Relaxed surfaces of LiRa3Ti5Ta3O21 (Cmc21)

Miller indices refer to the conventional cell with roughly a = 15.8 Å, b = 9.1 Å, c = 11.6 Å. A slab's termination, or an adsorbate's site, needn't be the most stable one. Unless it was free, the lattice is the bulk crystal's, which may come from another functional.

A (101) slab (6 Li, 126 O, 18 Ra, 18 Ta and 30 Ti atoms), relaxed in r2SCAN with the first 94 atoms held:
198
Lattice="9.1004 0 0 0 19.7361 0 0 0 31.5057" pbc="T T F"
Ti 2.29 8.741 12.608
Ti 2.26 18.609 12.608
O 6.288 8.684 12.684
O 7.363 18.552 12.684
O 1.605 5.472 12.858
O 2.945 15.34 12.858
Ra 1.823 2.615 12.979
Ra 2.727 12.483 12.979
Ti 3.419 5.936 13.074
O 5.497 6.336 13.137
Ti 1.131 15.804 13.074
O 8.154 16.204 13.137
O 3.591 0.047 13.264
O 0.959 9.916 13.264
O 8.173 6.398 13.551
O 5.477 16.266 13.551
O 0.888 0.053 13.664
Ti 7.993 0.557 13.726
O 3.662 9.921 13.664
Ti 5.657 10.425 13.726
O 6.155 0.934 13.943
Ra 6.373 3.796 13.856
O 7.496 10.802 13.943
Ra 7.278 13.664 13.856
O 2.702 7.634 14.098
O 1.848 17.502 14.098
Ta 6.719 7.516 14.257
Ta 6.931 17.384 14.257
O 8.462 2.071 14.723
O 5.188 11.939 14.723
O 3.631 5.083 14.784
O 0.919 14.951 14.784
O 3.912 2.283 14.881
O 0.638 12.151 14.881
Ta 4.541 0.402 14.974
Ta 0.009 10.27 14.974
O 8.173 8.514 15.124
O 5.497 8.928 15.063
O 5.477 18.382 15.124
O 8.154 18.796 15.063
Ti 3.419 9.104 15.428
Ti 1.131 18.972 15.428
O 1.605 3.358 15.744
O 2.946 13.226 15.744
Ra 0.891 6.378 15.788
O 6.338 6.39 15.772
O 1.605 9.445 15.81
Ra 3.659 16.246 15.788
O 7.313 16.258 15.772
O 2.945 19.313 15.81
Ti 3.443 3.675 16.043
Li 4.482 6.217 16.005
Ti 1.107 13.543 16.043
Li 0.068 16.085 16.005
O 8.141 4.264 16.397
O 5.51 14.132 16.397
O 5.439 3.88 16.507
O 8.212 13.748 16.507
O 0.644 0.655 16.589
Ta 9.091 2.524 16.551
O 3.906 10.523 16.589
Ta 4.559 12.392 16.551
O 3.631 7.714 16.739
O 0.919 17.582 16.739
O 5.194 0.905 16.774
O 8.456 10.773 16.774
Ti 6.811 5.231 17.332
Ti 6.84 15.099 17.332
O 2.812 5.174 17.408
O 1.738 15.042 17.408
O 7.495 1.962 17.583
O 6.156 11.83 17.583
Ra 6.373 8.973 17.703
Ra 7.278 18.841 17.703
Ti 5.681 2.426 17.798
Ti 7.97 12.294 17.798
O 3.603 2.826 17.862
O 0.947 12.694 17.862
O 8.141 6.405 17.988
O 5.51 16.273 17.988
O 0.927 2.887 18.276
O 3.623 12.755 18.276
O 5.439 6.411 18.388
Ti 3.443 6.914 18.45
O 8.212 16.279 18.388
Ti 1.107 16.782 18.45
Ra 2.727 0.286 18.58
Ra 1.823 10.154 18.58
O 1.605 7.292 18.667
O 2.946 17.16 18.667
O 6.398 4.124 18.822
O 7.253 13.992 18.822
Ta 2.381 4.006 18.981
Ta 2.169 13.874 18.981
O 1.703 2.173 8.175
O 2.847 12.041 8.175
O 1.317 9.541 8.753
O 3.233 19.409 8.753
O 8.376 3.524 9.001
O 5.274 13.392 9.001
Ti 1.074 3.699 9.147
Ti 3.476 13.567 9.147
O 3.065 4.332 9.151
O 1.485 14.2 9.151
Ra 2.761 7.223 9.265
Ra 1.789 17.091 9.265
Ta 2.384 1.052 9.553
Ta 2.166 10.92 9.553
O 0.835 5.455 10.098
O 5.223 5.681 10.146
O 5.437 8.515 10.111
O 3.716 15.323 10.098
O 8.427 15.549 10.146
O 8.214 18.383 10.111
Ta 4.487 3.977 10.34
Ta 0.063 13.845 10.34
O 3.744 1.986 10.396
O 0.806 11.854 10.396
O 0.969 2.573 10.54
O 6.138 2.945 10.503
O 3.582 12.441 10.54
O 7.512 12.813 10.503
Ti 7.995 2.899 10.731
Ti 5.656 12.767 10.731
O 7.572 6.921 10.981
O 2.857 9.842 11.017
Ra 8.11 9.767 10.977
O 6.078 16.789 10.981
Ra 5.541 19.635 10.977
O 1.693 19.71 11.017
Ti 5.73 7.21 11.23
Li 4.681 9.737 11.249
Ti 7.921 17.078 11.23
Li 8.969 19.606 11.249
O 0.956 7.81 11.617
O 3.594 17.678 11.617
Ta 0.033 6.09 11.751
O 3.607 7.296 11.761
Ta 4.517 15.958 11.751
O 0.943 17.164 11.761
O 8.049 1.373 11.918
O 8.305 4.213 11.892
O 5.602 11.241 11.918
O 5.346 14.081 11.892
O 3.924 4.269 12.085
O 0.626 14.137 12.085
O 3.939 8.562 19.385
O 0.611 18.43 19.385
O 5.622 1.554 19.594
O 8.298 8.574 19.637
O 8.028 11.422 19.594
O 5.352 18.442 19.637
O 3.527 5.496 19.786
Ta 0.024 6.714 19.81
O 1.023 15.364 19.786
Ta 4.527 16.582 19.81
O 0.919 4.952 19.881
O 3.631 14.82 19.881
Ti 5.76 5.594 20.258
Ti 7.891 15.462 20.258
O 2.881 2.949 20.494
O 1.669 12.817 20.494
Li 4.711 2.857 20.559
O 7.578 5.877 20.591
Li 8.939 12.725 20.559
O 6.073 15.746 20.591
Ra 8.132 3.007 20.677
Ra 5.519 12.875 20.677
Ti 5.643 0.009 20.827
Ti 8.007 9.877 20.827
O 3.632 0.401 20.99
O 0.864 0.902 21.048
O 0.919 10.269 20.99
O 3.686 10.77 21.048
O 6.144 9.861 21.083
O 7.506 19.729 21.083
Ta 4.463 8.873 21.168
Ta 0.088 18.741 21.168
O 5.207 7.134 21.279
O 8.443 17.002 21.279
O 5.421 4.294 21.39
O 0.856 7.327 21.41
O 8.23 14.162 21.39
O 3.694 17.195 21.41
Ti 2.114 1.858 21.983
Ti 2.436 11.726 21.983
Ra 2.788 5.566 22.325
Ra 1.762 15.434 22.325
O 3.078 8.431 22.367
Ti 1.13 9.177 22.396
O 1.472 18.299 22.367
Ti 3.42 19.045 22.396
O 8.406 9.255 22.541
O 5.245 19.123 22.541
O 1.281 3.219 22.637
O 3.269 13.087 22.637
O 2.759 0.748 23.335
O 1.791 10.616 23.335

A (110) slab (4 Li, 84 O, 12 Ra, 12 Ta and 20 Ti atoms), relaxed in r2SCAN with the first 52 atoms held:
132
Lattice="9.1347 0 0 0 11.771 0 0 0 32.0438" pbc="T T F"
O 8.171 1.68 13.43
O 0.92 4.04 13.397
O 0.941 7.617 13.41
O 8.153 9.907 13.413
O 5.458 2.033 13.632
O 3.667 7.87 13.583
O 3.643 11.717 13.627
O 3.613 3.745 13.679
O 5.496 5.818 13.69
O 5.461 9.634 13.702
Ti 3.407 1.889 14.036
Ti 5.681 3.937 14.04
Ti 5.732 7.668 14.042
Ta 3.453 9.829 13.957
O 1.588 1.716 14.525
O 7.511 4.022 14.53
O 7.535 7.566 14.537
O 1.585 9.93 14.561
Ta 9.118 2.877 14.7
Ta 9.109 8.763 14.715
Ra 2.711 5.851 15.249
Ra 6.421 11.726 15.263
O 3.901 1.716 15.855
O 5.212 4.04 15.863
O 5.19 7.617 15.851
O 3.872 9.93 15.875
O 8.477 1.732 16.193
O 0.662 4.045 16.169
O 0.632 7.601 16.189
O 8.456 9.926 16.181
Ra 7.246 5.841 16.78
Ra 1.823 11.736 16.795
Ta 4.559 2.877 17.328
Ta 4.55 8.763 17.344
O 6.133 1.68 17.507
O 2.948 4.045 17.483
O 2.945 7.601 17.518
O 6.157 9.907 17.514
Ti 7.936 1.783 18.002
Ti 1.126 7.775 18.007
Ti 7.987 9.822 18.004
Ta 1.081 3.944 18.087
O 8.207 3.749 18.342
O 0.891 5.832 18.417
O 8.21 7.919 18.412
O 0.92 9.631 18.365
O 8.172 11.704 18.354
O 0.866 1.985 18.461
O 3.592 1.732 18.634
O 5.515 4.022 18.631
O 5.497 7.566 18.614
O 3.613 9.926 18.647
O 8.427 1.521 7.871
O 0.706 3.949 7.909
O 0.63 7.452 7.877
O 8.363 9.876 7.949
Ra 2.32 5.733 8.72
Ra 6.695 11.607 8.731
Ta 9.099 2.731 8.991
Ta 9.105 8.648 9.023
O 7.219 3.733 9.198
O 3.927 3.451 9.428
O 1.808 9.624 9.368
O 1.641 1.672 9.481
O 7.376 7.599 9.497
O 5.177 9.408 9.6
Ti 3.288 1.739 10.13
Ta 5.698 3.833 10.186
Ti 5.739 7.716 10.169
Ti 3.342 9.721 10.217
O 5.381 5.747 10.339
O 3.63 11.656 10.324
O 3.644 7.789 10.62
O 8.138 1.695 10.741
O 5.385 1.893 10.667
O 0.966 4.032 10.709
O 0.885 7.493 10.728
O 8.1 9.927 10.737
O 2.814 2.117 11.896
Ti 2.184 7.602 11.928
O 6.258 7.989 11.95
Ra 0.826 11.75 11.939
Li 4.6 0.313 11.951
Ti 6.895 1.734 12.02
O 6.421 3.775 11.99
O 2.674 5.746 12.019
Ra 8.253 5.877 12.049
Li 4.486 6.163 12.042
O 2.671 9.657 12.036
Ti 2.109 3.981 12.055
Ti 6.953 9.874 12.073
O 6.41 11.649 12.059
Li 0.047 0.277 20.001
O 1.862 3.772 20.008
Ti 6.715 3.989 19.971
O 7.258 5.764 19.985
Ti 6.773 7.62 20.023
Ti 2.424 9.867 19.988
O 1.859 11.632 20.025
Ra 5.414 11.763 19.995
Ti 2.349 1.717 20.116
O 7.41 2.103 20.094
Ra 3.707 5.865 20.105
Li 9.068 6.198 20.093
O 1.719 8.003 20.148
O 7.247 9.661 20.054
O 3.648 1.607 21.315
O 5.568 4.041 21.307
O 5.53 7.581 21.302
O 3.568 9.918 21.335
O 0.889 1.903 21.424
O 8.282 7.779 21.377
O 0.903 5.77 21.72
O 8.287 11.633 21.705
Ti 1.191 3.836 21.827
Ti 7.929 1.83 21.875
Ti 1.245 7.624 21.913
Ta 7.97 9.718 21.858
O 8.491 3.523 22.444
O 6.292 1.714 22.547
O 2.892 7.558 22.562
O 0.606 9.337 22.616
O 2.726 3.738 22.676
O 6.448 9.619 22.846
Ta 4.563 2.763 23.021
Ta 4.569 8.616 23.053
Ra 6.973 5.722 23.313
Ra 2.213 11.618 23.324
O 5.304 3.991 24.094
O 3.827 9.835 24.135
O 3.903 1.566 24.167
O 5.241 7.406 24.173

A (001) slab (2 Li, 42 O, 6 Ra, 6 Ta and 10 Ti atoms), relaxed in r2SCAN with the first 21 atoms held:
66
Lattice="9.1004 0 0 4.5502 7.9208 0 0 0 25.9176" pbc="T T F"
Ta 4.541 2.638 10.905
Ta 9.091 5.282 10.905
O 1.848 0 11.773
O 8.154 1.614 11.776
O 12.704 6.306 11.776
Ta 6.931 0 11.971
Ti 10.231 1.974 11.964
O 9.744 3.805 12.049
O 5.194 4.116 12.049
Ti 5.681 5.947 11.964
O 5.477 1.318 12.072
O 2.945 2.475 12.068
O 7.495 5.446 12.068
O 10.028 6.602 12.072
O 10.02 1.639 13.845
O 5.469 6.282 13.845
Ra 3.659 0 13.878
O 7.313 0 13.859
Ra 7.278 3.225 13.868
Ra 2.727 4.696 13.868
Li 0.068 0 14.149
Li 9.089 0 7.779
O 1.839 0 8.022
O 8.188 1.651 7.963
O 3.638 6.27 7.963
Ra 5.469 0 8.268
Ra 1.804 3.106 8.251
Ra 6.355 4.814 8.251
O 8.469 3.845 9.647
O 3.919 4.075 9.647
O 3.607 1.361 9.677
Ti 8.006 1.967 9.712
O 6.12 2.45 9.672
O 10.67 5.471 9.672
Ti 3.456 5.954 9.712
O 8.157 6.559 9.677
Ti 2.206 0 9.794
O 7.312 0 9.986
O 10.004 1.617 10.052
O 5.454 6.304 10.052
O 9.748 3.886 15.523
O 5.198 4.035 15.523
O 5.485 1.345 15.603
Ti 10.247 2.173 15.607
O 2.936 2.416 15.569
O 7.486 5.505 15.569
Ti 5.697 5.748 15.607
O 10.035 6.576 15.603
Ti 6.697 0 15.826
O 1.619 0 16.032
O 8.281 1.613 15.957
O 3.731 6.308 15.957
Ta 4.535 2.591 16.989
Ta 9.085 5.329 16.989
O 7.204 0 17.631
Ti 7.979 1.923 17.727
Ti 12.529 5.998 17.727
Ta 1.98 0 17.849
O 8.429 3.726 17.766
O 3.879 4.194 17.766
O 3.42 1.343 17.92
O 7.97 6.578 17.92
O 6.128 2.424 17.951
O 10.678 5.496 17.951
O 9.742 1.368 18.223
O 5.192 6.553 18.223

A (100) slab (4 Li, 84 O, 12 Ra, 12 Ta and 20 Ti atoms), relaxed in r2SCAN with the first 60 atoms held:
132
Lattice="9.1004 0 0 0 11.771 0 0 0 31.7616" pbc="T T F"
Ti 5.657 4.103 12.529
Ti 3.443 9.988 12.529
Ti 3.419 1.949 12.573
Ti 5.681 7.834 12.573
O 3.631 0.067 12.908
O 5.497 2.137 12.932
O 5.469 5.953 12.908
O 3.603 8.022 12.932
O 3.662 3.852 12.97
O 5.439 9.738 12.97
O 8.173 1.841 13.228
O 0.959 4.17 13.213
O 0.927 7.726 13.228
O 8.141 10.055 13.213
Ra 0.891 0.035 14.547
O 6.338 0.054 14.547
Ta 6.719 1.942 14.547
O 2.702 2.14 14.547
O 6.288 3.901 14.547
Ti 2.29 3.996 14.547
Li 4.618 5.649 14.547
O 2.762 5.939 14.547
Ra 8.209 5.92 14.547
Ta 2.381 7.827 14.547
O 6.398 8.026 14.547
O 2.812 9.786 14.547
Ti 6.811 9.882 14.547
Li 4.482 11.535 14.547
O 8.173 1.841 15.865
O 0.959 4.17 15.881
O 0.927 7.726 15.865
O 8.141 10.055 15.881
O 3.662 3.852 16.123
O 5.439 9.738 16.123
O 3.631 0.067 16.186
O 5.497 2.137 16.161
O 5.469 5.953 16.186
O 3.603 8.022 16.161
Ti 3.419 1.949 16.52
Ti 5.681 7.834 16.52
Ti 5.657 4.103 16.565
Ti 3.443 9.988 16.565
O 1.605 1.845 17.021
O 7.496 4.154 16.997
O 7.495 7.73 17.021
O 1.605 10.039 16.997
Ta 0.009 3.008 17.185
Ta 9.091 8.894 17.185
Ra 6.373 0.045 17.772
Ra 2.727 5.93 17.772
O 3.906 1.864 18.351
O 5.188 4.205 18.375
O 5.194 7.749 18.351
O 3.912 10.091 18.375
O 0.638 4.205 18.639
O 8.462 10.091 18.639
O 8.456 1.864 18.663
O 0.644 7.749 18.663
Ra 1.823 0.045 19.243
Ra 7.278 5.93 19.243
O 0.678 2.089 8.08
O 8.388 8.028 8.139
O 5.295 4.712 8.184
O 8.186 3.828 8.402
O 1.119 5.886 8.417
O 7.97 11.747 8.362
O 0.914 9.796 8.464
Ti 8.02 1.955 8.635
Ti 0.977 3.988 8.625
Ti 1.025 7.81 8.645
O 3.073 8.131 8.561
O 6.045 9.481 8.62
Ti 8.197 9.954 8.638
O 2.84 3.437 8.696
O 6.004 2.008 8.794
Ta 4.69 3.348 9.151
Ta 4.528 8.857 9.439
Ra 7.245 5.972 9.57
Ra 1.82 0.339 9.715
O 8.387 1.827 10.453
O 0.789 4.062 10.467
O 0.754 7.753 10.472
O 8.262 9.987 10.497
O 3.95 10.2 10.618
O 5.078 7.593 10.691
O 3.899 1.887 10.826
O 5.115 4.304 10.768
Ra 6.273 0.174 11.146
Ra 2.68 5.853 11.31
Ta 0.02 2.987 11.931
Ta 9.076 8.916 11.915
O 7.446 7.74 12.032
O 1.632 10.025 12.036
O 1.547 1.779 12.119
O 7.487 4.139 12.055
Ta 4.572 2.97 19.796
Ta 4.522 8.904 19.804
O 6.153 1.928 20.02
O 2.969 7.741 20.031
O 6.152 9.97 20.043
O 2.969 4.158 20.062
Ti 8.006 9.844 20.442
Ti 8.067 1.837 20.53
Ti 1.164 4.095 20.455
Ti 1.105 7.868 20.626
O 8.143 3.907 20.728
O 0.86 2.162 20.761
O 8.193 7.961 20.787
O 8.058 0.036 20.931
O 0.802 9.799 20.863
O 0.984 5.921 20.952
O 3.594 1.75 21.094
O 3.649 10.174 21.069
O 5.483 7.617 21.158
O 5.403 4.217 21.274
Ti 7.002 4.035 22.114
O 1.827 8.147 22.423
Ta 2.287 1.935 22.483
O 7.311 2.327 22.527
O 1.59 3.781 22.535
Ra 3.587 6.105 22.487
Ta 6.81 7.736 22.514
Ti 2.412 9.988 22.467
Li 8.93 11.209 22.492
Ra 5.436 0.008 22.612
O 1.576 0.117 22.587
O 7.395 9.567 22.591
Li 0.337 5.418 22.662
O 7.555 5.82 22.674
O 3.494 10.17 23.734
O 3.492 1.918 23.788
O 5.663 7.491 23.85

A (112) slab (6 Li, 126 O, 18 Ra, 18 Ta and 30 Ti atoms), relaxed in r2SCAN with the first 94 atoms held:
198
Lattice="9.1347 0 0 -0.0686 19.6883 0 0 0 31.4676" pbc="T T F"
Ti 2.232 3.909 12.459
Ti 2.233 13.68 12.513
O 6.343 4.01 12.696
O 7.257 13.879 12.678
O 1.555 7.178 12.814
O 2.879 17.061 12.813
Ra 2.711 0.243 12.926
Ra 1.82 10.069 12.926
Ti 3.385 6.734 13.039
O 5.453 6.33 13.101
O 8.138 16.195 13.09
Ta 1.012 16.516 13.094
O 0.941 2.773 13.243
O 3.569 12.57 13.213
O 3.667 2.785 13.549
O 8.146 6.281 13.506
O 5.446 16.127 13.482
O 0.856 12.619 13.617
Ti 5.732 2.297 13.661
Ti 7.94 12.209 13.743
Ra 7.178 18.697 13.833
O 7.535 1.839 13.875
Ra 6.356 8.848 13.85
O 6.121 11.714 13.897
O 2.662 5.034 14.072
O 1.803 14.906 14.052
Ti 6.808 5.158 14.214
Ti 6.792 15.006 14.211
O 5.19 0.816 14.702
O 8.434 10.648 14.691
O 3.57 7.578 14.756
O 0.822 17.38 14.805
O 0.632 0.536 14.891
Ta 9.109 2.411 14.941
O 3.876 10.387 14.906
Ta 4.516 12.268 14.932
O 5.461 3.745 15.034
O 8.146 13.606 15.017
O 8.153 4.14 15.08
O 5.453 14.008 15.085
Ta 3.453 3.657 15.343
Ti 1.08 13.43 15.386
Ra 0.829 6.319 15.723
O 6.412 6.27 15.732
O 1.531 9.302 15.651
O 2.91 13.089 15.748
O 7.187 16.145 15.709
O 2.877 19.159 15.686
O 1.585 3.233 15.785
Ra 3.636 16.122 15.754
Li 4.567 6.514 15.929
Ti 3.335 8.967 16.029
Li 9.032 16.264 15.999
Ti 1.057 18.87 16.117
O 5.429 18.259 16.312
O 8.125 8.43 16.366
Ta 4.55 0.304 16.513
O 5.399 8.72 16.465
Ta 9.092 10.161 16.503
O 8.142 18.632 16.474
O 3.872 2.18 16.57
O 0.61 12.032 16.559
O 8.456 1.932 16.75
O 3.643 5.051 16.659
O 5.195 11.788 16.746
O 0.895 14.836 16.685
Ti 6.834 7.355 17.231
Ti 6.765 17.272 17.177
O 2.723 7.553 17.396
O 1.741 17.373 17.414
O 6.157 0.853 17.532
O 7.481 10.735 17.531
Ra 6.421 3.744 17.644
Ra 7.244 13.606 17.644
O 0.92 0.005 17.819
Ti 7.987 0.409 17.756
O 3.605 9.869 17.808
Ta 5.614 10.191 17.811
O 8.171 6.245 17.931
O 5.474 16.136 17.96
O 0.913 9.801 18.199
O 3.544 19.644 18.224
O 5.458 6.294 18.335
O 8.201 16.148 18.266
Ti 1.13 15.66 18.379
Ti 3.407 5.884 18.461
Ra 1.823 2.523 18.568
O 1.588 5.388 18.614
Ra 2.645 12.372 18.551
O 2.933 15.202 18.593
O 6.405 8.58 18.77
O 7.195 18.397 18.79
Ti 2.259 8.681 18.929
Ti 2.206 18.521 18.932
O 2.735 0.676 8.191
O 1.768 10.505 8.174
O 1.166 3.084 8.85
O 8.426 9.199 8.847
O 3.277 12.963 8.87
O 5.156 18.994 8.945
Ti 1.153 9.039 9.039
O 3.011 8.262 9.106
O 1.383 18.16 9.137
Ti 3.329 18.924 9.109
Ra 2.719 5.355 9.228
Ra 1.727 15.274 9.22
Ti 2.053 1.777 9.544
Ti 2.425 11.631 9.545
O 0.757 7.231 10.079
O 8.142 14.013 10.073
O 3.621 17.055 10.078
O 5.37 4.156 10.152
O 5.186 7.012 10.19
O 8.388 16.854 10.212
Ta 4.393 8.706 10.313
O 6.107 9.709 10.34
Ta 0.001 18.597 10.335
O 3.673 10.619 10.422
O 7.443 19.571 10.394
O 3.624 0.294 10.532
O 0.83 0.788 10.492
O 0.905 10.059 10.512
Ta 7.997 9.777 10.624
Ti 5.575 19.596 10.65
Ra 8.093 2.885 10.818
O 7.542 5.764 10.924
Ra 5.452 12.787 10.852
O 5.989 15.585 10.877
O 2.762 2.879 10.998
O 1.696 12.644 11.036
Li 4.599 2.821 11.13
Li 8.992 12.829 11.171
Ti 7.809 15.313 11.191
Ti 5.719 5.465 11.272
O 0.871 4.835 11.542
O 3.535 14.704 11.616
O 3.505 5.392 11.739
Ta -0.01 6.541 11.684
O 0.875 15.14 11.717
Ta 4.457 16.439 11.672
O 8.007 11.326 11.783
O 5.311 18.288 11.838
O 5.636 1.445 11.907
O 8.223 8.45 11.864
O 3.883 8.413 12.085
O 0.548 18.245 12.113
O 3.91 4.191 19.401
O 0.559 14.024 19.363
O 8.007 1.302 19.624
O 8.295 4.108 19.63
O 5.578 11.08 19.592
O 5.351 13.966 19.628
Ta -0.009 6.006 19.697
Ta 4.472 15.823 19.733
O 3.545 7.186 19.759
O 0.893 17 19.768
O 0.899 7.703 19.856
O 3.548 17.542 19.853
Ta 7.909 16.976 20.13
Ti 5.735 7.124 20.201
Li 9.095 0.035 20.475
O 7.57 6.791 20.508
O 2.76 9.697 20.457
O 6.042 16.665 20.543
O 1.718 19.566 20.48
Ra 5.416 19.572 20.499
Ra 8.147 9.669 20.616
Li 4.573 9.855 20.589
Ti 7.947 2.808 20.774
Ti 5.623 12.684 20.832
O 0.881 2.458 20.939
O 6.114 2.894 21.039
O 0.815 11.798 20.973
O 3.621 12.247 20.953
O 3.667 1.991 21.074
O 7.483 12.661 21.063
Ta 0.035 13.66 21.117
Ta 4.449 3.889 21.154
O 8.35 15.397 21.234
O 5.198 5.602 21.303
O 5.424 8.436 21.324
O 3.65 15.184 21.342
O 8.24 18.328 21.327
O 0.84 5.326 21.375
Ti 2.041 10.805 21.91
Ti 2.504 0.897 21.955
Ra 2.72 7.248 22.222
Ra 1.844 16.99 22.22
Ti 3.361 13.354 22.341
O 1.413 14.123 22.309
Ta 1.108 3.559 22.375
O 3.04 4.311 22.404
O 5.193 13.31 22.517
O 8.379 3.433 22.582
O 1.163 9.492 22.608
O 3.357 19.309 22.628
O 1.774 2.037 23.313
O 2.696 11.92 23.27

A (201) slab (4 Li, 84 O, 12 Ra, 12 Ta and 20 Ti atoms), relaxed in r2SCAN with the first 64 atoms held:
132
Lattice="9.1004 0 0 4.5502 14.1878 0 0 0 30.0461" pbc="T T F"
O 6.398 11.081 12.229
O 8.141 13.509 12.203
O 8.456 3.67 12.254
Ta 11.481 10.916 12.339
O 7.496 6.5 12.358
O 3.906 3.844 12.512
O 5.439 13.381 12.581
Ti 5.657 6.699 12.745
Ra 1.823 1.838 12.788
Ta 9.109 5.445 12.841
Ti 12.544 13.835 12.807
O 10.705 14.119 13.138
O 3.662 6.738 13.251
O 10.06 7.136 13.275
Ra 8.209 9.334 13.404
O 11.863 9.349 13.394
O 10.028 11.568 13.49
O 1.605 4.571 13.626
Li 4.618 9.109 13.556
O 12.704 11.979 13.57
Ta 9.091 13.274 13.933
Ra 6.373 2.659 14.009
Ti 3.419 4.937 13.984
Ti 5.681 12.024 13.973
O 5.497 5.293 14.177
O 8.462 0.743 14.252
O 7.495 12.217 14.447
O 3.912 0.891 14.471
O 6.288 7.658 14.532
Ti 11.39 7.738 14.478
O 8.173 5.213 14.588
O 5.469 10.276 14.746
O 3.631 3.563 15.312
O 2.702 6.198 15.515
O 10.06 8.626 15.488
O 5.194 12.975 15.54
O 1.605 1.617 15.644
Ta 6.719 6.033 15.625
O 9.744 13.149 15.798
O 3.662 8.498 15.867
Ti 3.443 1.816 16.03
Ta 9.091 0.562 16.127
Ti 5.657 8.953 16.093
Ra 11.828 11.143 16.074
O 7.496 9.236 16.423
O 5.439 1.855 16.536
O 8.141 2.254 16.56
O 6.338 4.467 16.679
Ra 9.992 4.451 16.69
Li 4.482 4.226 16.841
O 8.173 6.685 16.775
O 5.497 7.096 16.856
O 12.045 13.876 16.912
Ta 9.109 8.391 17.219
Ti 5.681 0.054 17.27
Ti 3.419 7.141 17.259
Ra 7.278 11.964 17.294
O 3.603 0.411 17.463
O 5.188 10.048 17.538
O 10.706 7.334 17.732
O 2.812 2.776 17.817
Ti 6.811 2.855 17.764
O 9.738 10.196 17.757
O 0.927 0.33 17.874
O 3.7 0.729 7.946
O 1.743 3.022 8.114
O 9.504 8.609 8.863
O 12.546 13.368 8.891
Ta 2.504 1.49 9.001
O 10.812 11.163 9.115
O 8.372 4.086 9.293
O 5.137 8.556 9.379
Ti 10.202 4.12 9.514
Ra 7.417 6.908 9.501
Ti 12.566 11.802 9.598
O 3.048 4.782 9.744
Ta 9.223 10.189 9.75
O 5.37 11.55 9.861
Ra 10.015 14.085 9.899
O 1.805 0.023 10.014
O 8.211 11.926 9.999
Li 9.076 0.069 10.085
O 3.687 2.189 10.301
O 0.925 2.616 10.449
O 7.494 9.419 10.4
O 6.155 3.096 10.568
Ra 2.751 7.544 10.614
Ti 5.596 9.717 10.574
Ti 8.013 2.842 10.732
Ta 4.446 4.025 10.748
O 9.82 5.536 10.978
O 3.605 10.172 11.019
O 5.246 5.73 11.094
Ti 6.836 12.535 11.117
O 11.859 12.563 11.27
O 8.037 1.048 11.361
O 10.049 9.867 11.404
O 5.46 8.373 12.065
O 3.628 5.45 17.964
O 8.139 3.968 18.649
O 10.194 12.796 18.701
O 6.474 1.277 18.762
O 3.866 8.133 18.876
Ta 2.339 1.249 19.009
O 5.461 3.595 18.959
O 8.407 8.288 19.034
Ta 4.681 9.851 19.329
Ti 10.175 10.978 19.32
Ti 3.538 4.155 19.468
Ra 6.367 6.284 19.48
O 12.039 10.724 19.527
O 8.233 11.289 19.649
O 1.62 4.378 19.692
O 5.454 11.616 19.735
O 0.855 1.892 20.049
O 7.297 13.829 20.012
Li 9.127 13.564 20.108
O 3.695 2.254 20.19
Ra 12.741 13.8 20.169
Ta 8.951 3.676 20.298
O 6.066 9.012 20.29
Ti 5.692 2.03 20.383
Ra 10.78 6.989 20.511
Ti 7.958 9.784 20.592
O 4.007 5.299 20.665
O 9.809 9.735 20.759
O 7.364 2.709 20.965
O 5.661 0.467 21.101
O 8.657 5.278 21.128
Ti 6.582 12.326 21.076
O 7.301 10.788 21.939
O 5.444 13.077 22.04
